Relaxed structures from a DFT study of interstitial Ru at the basal ⟨a⟩ edge dislocation in Ru (P63/mmc)

They can include metastable forms and reference structures, such as a clean host or a free molecule. Learned potentials proposed many of the starting structures, and made any amorphous part.

The defect in the dipole's cell (Ru745), relaxed in PBEsol with the first 504 atoms held:
745
Lattice="41.8698 0 0 0.0729 25.5336 2.3305 0 0 9.3219" pbc="T T T"
Ru 9.901 5.577 0.554
Ru 4.471 1.298 0.74
Ru 15.733 1.311 0.733
Ru 7.262 1.406 0.698
Ru 10.095 1.443 0.69
Ru 12.938 1.419 0.696
Ru 4.173 5.471 0.749
Ru 16.022 5.474 0.738
Ru 7.103 5.578 0.681
Ru 13.245 5.621 0.669
Ru 21.319 1.009 0.784
Ru 40.768 1.008 0.784
Ru 1.676 1.15 0.764
Ru 18.534 1.159 0.763
Ru 29.698 4.915 0.788
Ru 32.416 4.92 0.789
Ru 26.981 4.971 0.786
Ru 35.134 4.976 0.785
Ru 24.264 5.072 0.781
Ru 37.849 5.077 0.781
Ru 21.541 5.201 0.775
Ru 40.57 5.202 0.775
Ru 1.43 5.335 0.768
Ru 18.815 5.339 0.767
Ru 8.628 3.496 1.405
Ru 11.547 3.532 1.365
Ru 0.19 3.17 1.537
Ru 20.036 3.173 1.536
Ru 2.963 3.311 1.514
Ru 17.249 3.324 1.504
Ru 5.788 3.47 1.456
Ru 14.428 3.473 1.461
Ru 31.063 7.032 1.546
Ru 25.691 7.139 1.548
Ru 28.376 7.061 1.546
Ru 33.751 7.065 1.547
Ru 36.436 7.144 1.549
Ru 23.187 11.537 1.545
Ru 38.963 11.541 1.546
Ru 22.799 3.031 1.552
Ru 39.3 3.033 1.553
Ru 23.013 7.254 1.551
Ru 39.115 7.257 1.551
Ru 20.35 7.39 1.56
Ru 41.782 7.389 1.557
Ru 2.553 7.53 1.575
Ru 17.712 7.539 1.58
Ru 5.15 7.698 1.622
Ru 15.136 7.723 1.636
Ru 20.576 11.691 1.563
Ru 41.578 11.687 1.561
Ru 2.316 11.837 1.58
Ru 17.971 11.848 1.583
Ru 4.92 11.984 1.602
Ru 15.368 11.998 1.605
Ru 7.533 12.089 1.621
Ru 10.146 12.115 1.636
Ru 12.755 12.094 1.623
Ru 20.738 16.004 1.55
Ru 41.43 16 1.55
Ru 2.19 16.139 1.56
Ru 18.112 16.15 1.561
Ru 4.835 16.262 1.568
Ru 7.493 16.35 1.574
Ru 15.468 16.273 1.569
Ru 10.153 16.38 1.577
Ru 12.812 16.356 1.575
Ru 7.663 7.888 1.708
Ru 12.62 7.874 1.74
Ru 10.159 7.818 1.769
Ru 11.422 5.6 2.842
Ru 8.68 5.588 2.918
Ru 8.665 1.425 3.028
Ru 11.523 1.447 3.008
Ru 14.332 1.374 3.049
Ru 5.598 5.536 3.048
Ru 39.378 0.937 3.123
Ru 0.287 1.079 3.105
Ru 19.927 1.083 3.104
Ru 3.072 1.224 3.084
Ru 17.135 1.235 3.081
Ru 5.876 1.366 3.051
Ru 28.34 4.937 3.118
Ru 31.057 4.91 3.119
Ru 33.775 4.941 3.117
Ru 25.622 5.018 3.114
Ru 36.492 5.023 3.114
Ru 22.904 5.135 3.109
Ru 39.209 5.138 3.109
Ru 0.062 5.268 3.103
Ru 20.179 5.269 3.102
Ru 2.804 5.402 3.094
Ru 17.424 5.408 3.087
Ru 14.637 5.551 3.055
Ru 28.409 9.181 3.082
Ru 33.728 9.185 3.083
Ru 25.753 9.265 3.088
Ru 36.386 9.271 3.089
Ru 23.11 9.389 3.096
Ru 39.031 9.393 3.096
Ru 20.483 9.535 3.108
Ru 41.662 9.532 3.106
Ru 2.405 9.682 3.123
Ru 17.877 9.694 3.126
Ru 20.646 13.848 3.094
Ru 41.514 13.845 3.095
Ru 2.259 13.991 3.11
Ru 18.035 14.002 3.112
Ru 4.883 14.128 3.126
Ru 15.413 14.139 3.127
Ru 7.516 14.218 3.138
Ru 12.781 14.225 3.141
Ru 10.149 14.255 3.145
Ru 2.106 18.274 3.105
Ru 18.208 18.285 3.106
Ru 4.784 18.389 3.108
Ru 15.529 18.399 3.109
Ru 7.47 18.469 3.11
Ru 10.157 18.503 3.111
Ru 12.845 18.476 3.11
Ru 1.918 22.499 3.104
Ru 18.419 22.509 3.104
Ru 4.67 22.621 3.091
Ru 15.664 22.633 3.09
Ru 7.418 22.709 3.08
Ru 10.166 22.745 3.076
Ru 12.916 22.717 3.08
Ru 4.992 9.849 3.151
Ru 15.295 9.866 3.158
Ru 7.577 9.971 3.202
Ru 10.145 9.992 3.228
Ru 12.716 9.982 3.209
Ru 10.095 3.496 3.707
Ru 12.965 3.523 3.729
Ru 4.374 3.387 3.818
Ru 15.847 3.402 3.819
Ru 7.219 3.535 3.766
Ru 6.004 24.78 3.836
Ru 14.339 24.794 3.835
Ru 8.776 24.852 3.818
Ru 11.563 24.857 3.816
Ru 24.178 2.965 3.89
Ru 37.924 2.969 3.89
Ru 21.42 3.101 3.875
Ru 40.679 3.101 3.876
Ru 1.574 3.241 3.858
Ru 18.645 3.248 3.851
Ru 29.719 7.038 3.877
Ru 32.407 7.041 3.877
Ru 27.032 7.095 3.877
Ru 35.094 7.098 3.878
Ru 24.351 7.192 3.88
Ru 37.776 7.198 3.88
Ru 21.679 7.32 3.885
Ru 40.451 7.322 3.884
Ru 1.236 7.458 3.894
Ru 19.028 7.463 3.896
Ru 3.858 7.61 3.922
Ru 16.419 7.627 3.931
Ru 37.652 11.47 3.869
Ru 21.881 11.614 3.884
Ru 40.271 11.614 3.884
Ru 1.012 11.762 3.901
Ru 19.273 11.769 3.903
Ru 3.618 11.914 3.922
Ru 16.671 11.926 3.925
Ru 6.225 12.043 3.942
Ru 14.065 12.057 3.946
Ru 0.873 16.07 3.886
Ru 19.427 16.079 3.886
Ru 3.511 16.205 3.895
Ru 16.792 16.215 3.895
Ru 6.163 16.311 3.901
Ru 14.141 16.321 3.902
Ru 8.823 16.374 3.906
Ru 11.482 16.376 3.906
Ru 0.649 20.329 3.881
Ru 19.677 20.339 3.882
Ru 3.369 20.455 3.876
Ru 16.955 20.466 3.876
Ru 6.086 20.557 3.871
Ru 8.803 20.618 3.868
Ru 11.521 20.618 3.868
Ru 14.239 20.567 3.871
Ru 0.451 24.524 3.873
Ru 19.899 24.53 3.872
Ru 3.228 24.663 3.855
Ru 17.116 24.674 3.852
Ru 6.408 7.809 3.983
Ru 13.884 7.835 4.021
Ru 8.841 12.116 3.961
Ru 11.449 12.112 3.962
Ru 8.9 7.882 4.086
Ru 11.399 7.853 4.086
Ru 10.269 5.571 5.209
Ru 13.051 5.58 5.301
Ru 21.319 1.009 5.445
Ru 40.768 1.008 5.445
Ru 1.677 1.151 5.426
Ru 18.533 1.158 5.423
Ru 4.471 1.296 5.399
Ru 15.732 1.314 5.398
Ru 7.263 1.408 5.362
Ru 10.099 1.441 5.35
Ru 12.938 1.415 5.354
Ru 29.699 4.918 5.45
Ru 32.417 4.917 5.449
Ru 26.981 4.971 5.446
Ru 35.133 4.976 5.447
Ru 24.264 5.072 5.442
Ru 37.85 5.078 5.442
Ru 21.542 5.2 5.436
Ru 40.57 5.203 5.437
Ru 1.424 5.335 5.429
Ru 18.805 5.34 5.428
Ru 4.2 5.466 5.408
Ru 16.055 5.485 5.403
Ru 6.974 5.611 5.356
Ru 27.08 9.217 5.416
Ru 29.738 9.161 5.411
Ru 32.398 9.161 5.412
Ru 35.058 9.222 5.416
Ru 24.429 9.324 5.422
Ru 37.711 9.328 5.423
Ru 21.794 9.461 5.431
Ru 40.349 9.462 5.431
Ru 1.101 9.605 5.444
Ru 19.177 9.613 5.447
Ru 21.949 13.77 5.415
Ru 40.21 13.77 5.416
Ru 0.951 13.918 5.433
Ru 19.341 13.926 5.434
Ru 3.57 14.062 5.449
Ru 0.77 18.21 5.434
Ru 19.542 18.219 5.433
Ru 3.444 18.335 5.437
Ru 16.87 18.346 5.438
Ru 6.126 18.435 5.439
Ru 14.188 18.442 5.44
Ru 8.813 18.493 5.441
Ru 11.502 18.498 5.441
Ru 0.54 22.431 5.442
Ru 19.799 22.439 5.442
Ru 3.295 22.563 5.428
Ru 17.041 22.574 5.428
Ru 6.044 22.671 5.416
Ru 8.793 22.734 5.408
Ru 11.54 22.739 5.406
Ru 14.29 22.681 5.415
Ru 3.703 9.761 5.466
Ru 16.585 9.782 5.469
Ru 6.28 9.925 5.505
Ru 14.003 9.938 5.516
Ru 16.725 14.076 5.45
Ru 6.198 14.183 5.463
Ru 8.833 14.246 5.474
Ru 14.098 14.19 5.466
Ru 11.465 14.251 5.474
Ru 8.864 9.995 5.552
Ru 11.425 9.997 5.553
Ru 8.654 3.524 6.037
Ru 5.778 3.46 6.131
Ru 11.563 3.492 6.06
Ru 14.411 3.491 6.104
Ru 10.173 24.868 6.145
Ru 22.8 3.03 6.213
Ru 39.301 3.033 6.214
Ru 0.189 3.17 6.199
Ru 20.034 3.174 6.195
Ru 2.968 3.313 6.171
Ru 17.253 3.323 6.17
Ru 31.063 7.032 6.207
Ru 25.691 7.139 6.209
Ru 28.375 7.061 6.207
Ru 33.75 7.065 6.208
Ru 36.436 7.144 6.209
Ru 23.013 7.254 6.212
Ru 39.115 7.258 6.212
Ru 20.35 7.39 6.219
Ru 41.782 7.389 6.219
Ru 2.556 7.528 6.234
Ru 17.717 7.541 6.242
Ru 23.187 11.538 6.206
Ru 38.963 11.541 6.207
Ru 20.576 11.691 6.224
Ru 41.578 11.687 6.222
Ru 2.316 11.837 6.241
Ru 17.971 11.849 6.244
Ru 20.739 16.005 6.21
Ru 41.43 15.999 6.211
Ru 2.19 16.139 6.221
Ru 18.112 16.15 6.222
Ru 4.835 16.262 6.229
Ru 7.493 16.349 6.235
Ru 15.468 16.273 6.23
Ru 10.152 16.38 6.238
Ru 12.812 16.356 6.235
Ru 2.01 20.394 6.209
Ru 18.316 20.404 6.209
Ru 4.727 20.509 6.204
Ru 15.597 20.52 6.204
Ru 7.445 20.594 6.2
Ru 10.162 20.626 6.198
Ru 12.879 20.6 6.2
Ru 21.291 24.456 6.213
Ru 40.931 24.453 6.213
Ru 1.84 24.595 6.194
Ru 18.507 24.604 6.193
Ru 4.617 24.726 6.174
Ru 15.727 24.736 6.174
Ru 7.388 24.823 6.159
Ru 12.949 24.831 6.153
Ru 5.148 7.696 6.282
Ru 15.139 7.734 6.302
Ru 4.92 11.984 6.263
Ru 15.369 11.998 6.266
Ru 7.533 12.088 6.28
Ru 10.145 12.115 6.297
Ru 12.755 12.094 6.286
Ru 10.139 7.82 6.431
Ru 7.669 7.877 6.381
Ru 12.633 7.89 6.387
Ru 8.727 5.606 7.514
Ru 11.46 5.591 7.553
Ru 3.073 1.223 7.745
Ru 17.135 1.237 7.741
Ru 5.872 1.363 7.715
Ru 8.673 1.441 7.674
Ru 11.529 1.432 7.689
Ru 14.325 1.382 7.705
Ru 5.578 5.539 7.727
Ru 14.614 5.551 7.693
Ru 28.409 9.181 7.743
Ru 33.728 9.184 7.744
Ru 25.753 9.266 7.749
Ru 7.418 22.709 7.742
Ru 10.167 22.744 7.737
Ru 12.915 22.716 7.74
Ru 39.378 0.937 7.785
Ru 0.286 1.079 7.766
Ru 19.926 1.083 7.765
Ru 28.34 4.937 7.779
Ru 31.057 4.91 7.78
Ru 33.775 4.941 7.779
Ru 25.622 5.018 7.775
Ru 36.492 5.023 7.775
Ru 22.904 5.135 7.77
Ru 39.209 5.138 7.77
Ru 0.06 5.268 7.764
Ru 20.178 5.269 7.763
Ru 2.807 5.401 7.752
Ru 17.427 5.41 7.752
Ru 36.386 9.271 7.75
Ru 23.109 9.389 7.757
Ru 39.031 9.393 7.757
Ru 20.483 9.535 7.768
Ru 41.662 9.532 7.768
Ru 2.405 9.682 7.783
Ru 17.878 9.694 7.788
Ru 4.992 9.846 7.812
Ru 15.296 9.871 7.82
Ru 20.646 13.849 7.755
Ru 41.515 13.844 7.756
Ru 2.259 13.991 7.771
Ru 18.035 14.002 7.772
Ru 4.883 14.127 7.786
Ru 15.413 14.14 7.789
Ru 7.516 14.219 7.8
Ru 12.781 14.225 7.801
Ru 10.149 14.255 7.806
Ru 2.105 18.275 7.767
Ru 18.207 18.285 7.767
Ru 4.785 18.389 7.769
Ru 15.53 18.399 7.77
Ru 7.469 18.47 7.771
Ru 10.158 18.503 7.772
Ru 12.845 18.476 7.771
Ru 1.919 22.499 7.765
Ru 18.419 22.508 7.765
Ru 4.671 22.622 7.751
Ru 15.664 22.633 7.752
Ru 7.572 9.978 7.861
Ru 10.147 9.992 7.889
Ru 12.711 9.979 7.872
Ru 7.233 3.523 8.403
Ru 10.09 3.501 8.373
Ru 12.978 3.547 8.415
Ru 21.419 3.101 8.536
Ru 40.678 3.101 8.538
Ru 1.576 3.241 8.517
Ru 18.647 3.249 8.515
Ru 4.365 3.387 8.488
Ru 15.836 3.402 8.469
Ru 29.719 7.039 8.538
Ru 32.407 7.04 8.538
Ru 27.032 7.094 8.539
Ru 35.094 7.1 8.539
Ru 24.351 7.193 8.541
Ru 37.776 7.197 8.541
Ru 21.679 7.32 8.545
Ru 40.451 7.322 8.545
Ru 37.652 11.469 8.53
Ru 21.881 11.613 8.545
Ru 40.271 11.614 8.545
Ru 0.873 16.071 8.547
Ru 19.428 16.078 8.547
Ru 0.649 20.33 8.542
Ru 19.678 20.338 8.543
Ru 3.37 20.455 8.537
Ru 16.956 20.466 8.537
Ru 6.086 20.557 8.532
Ru 8.803 20.615 8.529
Ru 11.521 20.622 8.529
Ru 14.238 20.566 8.532
Ru 0.45 24.524 8.534
Ru 19.899 24.531 8.533
Ru 3.229 24.663 8.515
Ru 17.116 24.675 8.513
Ru 6.003 24.781 8.498
Ru 8.778 24.85 8.479
Ru 14.338 24.793 8.495
Ru 11.565 24.858 8.479
Ru 24.178 2.964 8.551
Ru 37.923 2.969 8.551
Ru 1.237 7.458 8.554
Ru 19.03 7.463 8.559
Ru 3.858 7.607 8.583
Ru 16.42 7.631 8.595
Ru 1.012 11.762 8.562
Ru 19.273 11.769 8.564
Ru 3.618 11.912 8.583
Ru 16.671 11.928 8.587
Ru 6.224 12.047 8.604
Ru 8.841 12.112 8.62
Ru 11.449 12.118 8.625
Ru 14.064 12.053 8.607
Ru 3.511 16.204 8.556
Ru 16.792 16.216 8.557
Ru 6.163 16.312 8.562
Ru 14.141 16.32 8.564
Ru 8.823 16.373 8.567
Ru 11.483 16.377 8.567
Ru 6.411 7.811 8.66
Ru 13.888 7.837 8.66
Ru 8.905 7.877 8.739
Ru 11.405 7.865 8.753
Ru 27.08 9.218 10.076
Ru 29.738 9.159 10.072
Ru 32.398 9.162 10.073
Ru 35.058 9.221 10.077
Ru 24.429 9.323 10.083
Ru 37.71 9.328 10.084
Ru 21.794 9.461 10.093
Ru 40.349 9.461 10.092
Ru 1.102 9.605 10.105
Ru 19.177 9.613 10.107
Ru 3.701 9.763 10.126
Ru 16.581 9.779 10.133
Ru 21.949 13.771 10.076
Ru 40.21 13.77 10.077
Ru 0.951 13.918 10.094
Ru 19.341 13.926 10.095
Ru 3.57 14.063 10.11
Ru 16.725 14.075 10.112
Ru 6.198 14.181 10.124
Ru 8.833 14.248 10.134
Ru 11.465 14.249 10.136
Ru 14.098 14.192 10.126
Ru 0.77 18.21 10.094
Ru 19.542 18.219 10.095
Ru 3.444 18.335 10.098
Ru 16.87 18.346 10.099
Ru 6.126 18.434 10.101
Ru 14.188 18.444 10.101
Ru 8.813 18.495 10.102
Ru 11.502 18.497 10.102
Ru 0.54 22.431 10.102
Ru 19.8 22.439 10.104
Ru 3.295 22.563 10.089
Ru 17.041 22.575 10.089
Ru 6.044 22.671 10.077
Ru 8.793 22.735 10.068
Ru 11.541 22.739 10.069
Ru 14.289 22.68 10.076
Ru 6.283 9.923 10.167
Ru 14.004 9.938 10.177
Ru 8.863 10.001 10.21
Ru 11.424 9.991 10.218
Ru 4.617 24.724 10.837
Ru 15.725 24.739 10.833
Ru 7.392 24.823 10.816
Ru 12.953 24.833 10.817
Ru 10.167 24.869 10.807
Ru 2.01 20.394 10.87
Ru 18.316 20.404 10.87
Ru 4.728 20.509 10.865
Ru 15.597 20.52 10.865
Ru 7.445 20.593 10.861
Ru 10.162 20.626 10.859
Ru 12.88 20.6 10.861
Ru 21.292 24.456 10.874
Ru 40.932 24.453 10.874
Ru 1.84 24.595 10.855
Ru 18.506 24.604 10.854
Ru 29.657 0.645 0.795
Ru 32.427 0.644 0.795
Ru 35.21 0.747 0.794
Ru 26.869 0.757 0.792
Ru 24.086 0.881 0.79
Ru 37.997 0.879 0.79
Ru 28.434 11.3 1.538
Ru 31.073 11.262 1.538
Ru 33.713 11.3 1.538
Ru 25.804 11.403 1.542
Ru 36.344 11.405 1.541
Ru 28.496 15.527 1.547
Ru 31.082 15.483 1.527
Ru 33.677 15.52 1.542
Ru 25.931 15.696 1.542
Ru 36.238 15.697 1.54
Ru 38.826 15.849 1.547
Ru 23.345 15.851 1.549
Ru 28.309 2.813 1.562
Ru 31.05 2.774 1.566
Ru 33.792 2.811 1.562
Ru 25.553 2.913 1.556
Ru 36.544 2.912 1.556
Ru 31.135 17.656 2.995
Ru 31.045 0.623 3.124
Ru 28.265 0.695 3.131
Ru 33.821 0.683 3.124
Ru 25.476 0.819 3.122
Ru 36.61 0.815 3.123
Ru 22.699 0.947 3.116
Ru 31.068 9.146 3.088
Ru 28.466 13.426 3.084
Ru 31.081 13.386 3.082
Ru 33.694 13.43 3.083
Ru 25.857 13.549 3.08
Ru 36.304 13.548 3.076
Ru 23.254 13.695 3.085
Ru 38.906 13.694 3.084
Ru 28.619 17.658 3.06
Ru 33.58 17.651 3.053
Ru 26.091 17.852 3.074
Ru 36.104 17.852 3.068
Ru 23.492 18.002 3.094
Ru 38.692 18.002 3.094
Ru 20.861 18.143 3.101
Ru 41.321 18.137 3.099
Ru 26.681 22.113 3.125
Ru 35.518 22.108 3.117
Ru 23.904 22.241 3.114
Ru 38.3 22.237 3.116
Ru 21.158 22.372 3.111
Ru 41.049 22.368 3.11
Ru 32.614 21.882 3.208
Ru 29.499 21.972 3.15
Ru 29.683 2.778 3.896
Ru 32.419 2.778 3.896
Ru 26.933 2.855 3.889
Ru 35.166 2.854 3.89
Ru 27.118 11.349 3.871
Ru 29.754 11.278 3.866
Ru 32.393 11.28 3.866
Ru 35.029 11.35 3.87
Ru 24.495 11.47 3.876
Ru 29.804 15.534 3.851
Ru 32.373 15.536 3.853
Ru 27.222 15.621 3.873
Ru 34.956 15.611 3.874
Ru 24.643 15.775 3.877
Ru 37.529 15.773 3.875
Ru 22.044 15.925 3.88
Ru 40.128 15.923 3.88
Ru 34.465 19.923 3.896
Ru 27.805 19.963 3.901
Ru 25.055 20.074 3.893
Ru 37.125 20.074 3.887
Ru 22.36 20.202 3.885
Ru 39.84 20.199 3.884
Ru 31.104 24.035 3.879
Ru 28.247 24.135 3.884
Ru 33.945 24.101 3.881
Ru 25.441 24.267 3.882
Ru 36.774 24.262 3.882
Ru 22.662 24.395 3.882
Ru 39.556 24.392 3.881
Ru 30.556 19.844 4.063
Ru 32.294 17.653 5.347
Ru 29.77 13.404 5.405
Ru 32.392 13.4 5.402
Ru 27.155 13.487 5.407
Ru 35.002 13.492 5.41
Ru 24.555 13.622 5.413
Ru 37.604 13.62 5.411
Ru 29.876 17.613 5.392
Ru 27.349 17.787 5.382
Ru 34.832 17.789 5.389
Ru 24.787 17.929 5.417
Ru 37.393 17.926 5.414
Ru 22.177 18.072 5.427
Ru 40.005 18.07 5.426
Ru 25.274 22.18 5.449
Ru 22.526 22.306 5.444
Ru 39.682 22.303 5.443
Ru 29.665 0.632 5.459
Ru 32.422 0.628 5.457
Ru 26.874 0.749 5.457
Ru 35.21 0.747 5.459
Ru 24.089 0.879 5.453
Ru 37.996 0.879 5.453
Ru 31.077 21.976 5.494
Ru 28.067 22.077 5.469
Ru 34.17 22.051 5.455
Ru 36.927 22.182 5.451
Ru 33.298 19.816 6.142
Ru 28.311 2.814 6.219
Ru 31.052 2.766 6.224
Ru 33.789 2.812 6.221
Ru 25.555 2.911 6.217
Ru 36.545 2.912 6.218
Ru 28.435 11.296 6.195
Ru 31.073 11.264 6.194
Ru 33.712 11.299 6.195
Ru 25.805 11.402 6.203
Ru 36.343 11.404 6.201
Ru 28.504 15.537 6.188
Ru 31.088 15.471 6.192
Ru 33.659 15.56 6.182
Ru 25.932 15.697 6.208
Ru 36.237 15.697 6.205
Ru 23.344 15.849 6.21
Ru 38.825 15.849 6.208
Ru 28.869 19.79 6.172
Ru 26.333 19.997 6.236
Ru 35.864 19.996 6.241
Ru 23.684 20.134 6.22
Ru 38.507 20.133 6.215
Ru 21.01 20.267 6.216
Ru 41.183 20.262 6.215
Ru 29.684 24.031 6.236
Ru 32.542 24.034 6.23
Ru 26.827 24.198 6.224
Ru 35.39 24.195 6.225
Ru 24.049 24.33 6.214
Ru 38.169 24.326 6.215
Ru 31.102 19.791 6.982
Ru 31.068 9.146 7.748
Ru 28.455 13.416 7.731
Ru 31.078 13.368 7.737
Ru 33.703 13.418 7.727
Ru 25.853 13.544 7.742
Ru 36.305 13.547 7.74
Ru 23.253 13.694 7.747
Ru 38.907 13.694 7.745
Ru 28.615 17.638 7.702
Ru 33.558 17.645 7.707
Ru 26.079 17.845 7.747
Ru 36.1 17.845 7.744
Ru 31.05 0.628 7.788
Ru 28.262 0.694 7.78
Ru 33.817 0.685 7.784
Ru 25.479 0.814 7.783
Ru 36.607 0.813 7.785
Ru 22.699 0.947 7.777
Ru 31.091 17.478 7.767
Ru 23.491 18.003 7.756
Ru 38.692 18.001 7.754
Ru 20.861 18.142 7.762
Ru 41.321 18.138 7.761
Ru 29.556 21.872 7.811
Ru 32.627 21.87 7.8
Ru 26.692 22.096 7.788
Ru 35.505 22.097 7.792
Ru 23.905 22.238 7.779
Ru 38.301 22.235 7.777
Ru 21.159 22.372 7.772
Ru 41.048 22.368 7.772
Ru 26.933 2.859 8.548
Ru 27.117 11.348 8.532
Ru 29.753 11.275 8.528
Ru 32.394 11.277 8.529
Ru 35.03 11.35 8.53
Ru 24.494 11.47 8.537
Ru 29.778 15.459 8.527
Ru 32.391 15.461 8.526
Ru 27.215 15.621 8.535
Ru 34.952 15.625 8.529
Ru 24.64 15.776 8.54
Ru 37.53 15.775 8.538
Ru 22.043 15.926 8.542
Ru 40.128 15.924 8.542
Ru 22.361 20.202 8.55
Ru 39.833 20.199 8.547
Ru 28.263 24.112 8.543
Ru 33.946 24.104 8.546
Ru 25.448 24.257 8.547
Ru 36.771 24.256 8.547
Ru 22.663 24.394 8.544
Ru 39.555 24.391 8.544
Ru 29.682 2.779 8.553
Ru 32.42 2.777 8.556
Ru 35.166 2.857 8.55
Ru 27.785 19.92 8.589
Ru 34.389 19.925 8.573
Ru 25.08 20.077 8.558
Ru 37.117 20.072 8.555
Ru 31.111 23.99 8.568
Ru 31.098 19.737 9.338
Ru 29.862 17.581 10.01
Ru 32.315 17.573 10.026
Ru 34.817 17.771 10.045
Ru 29.768 13.392 10.077
Ru 32.39 13.395 10.078
Ru 27.156 13.482 10.069
Ru 35.004 13.479 10.063
Ru 24.554 13.621 10.074
Ru 37.605 13.621 10.072
Ru 27.367 17.775 10.067
Ru 24.799 17.933 10.078
Ru 37.384 17.933 10.076
Ru 22.182 18.074 10.089
Ru 40 18.072 10.088
Ru 28.087 22.02 10.121
Ru 34.113 22.008 10.126
Ru 25.289 22.175 10.115
Ru 36.918 22.172 10.111
Ru 22.531 22.303 10.105
Ru 39.675 22.301 10.106
Ru 31.099 21.992 10.27
Ru 26.415 20.006 10.893
Ru 35.777 20.005 10.88
Ru 23.706 20.136 10.882
Ru 38.489 20.134 10.879
Ru 21.013 20.268 10.877
Ru 41.18 20.263 10.875
Ru 32.567 24.026 10.911
Ru 29.649 24.065 10.885
Ru 26.846 24.191 10.875
Ru 35.367 24.184 10.873
Ru 24.048 24.328 10.874
Ru 38.168 24.325 10.876
Ru 29.115 19.839 10.968
Ru 33.072 19.817 10.974
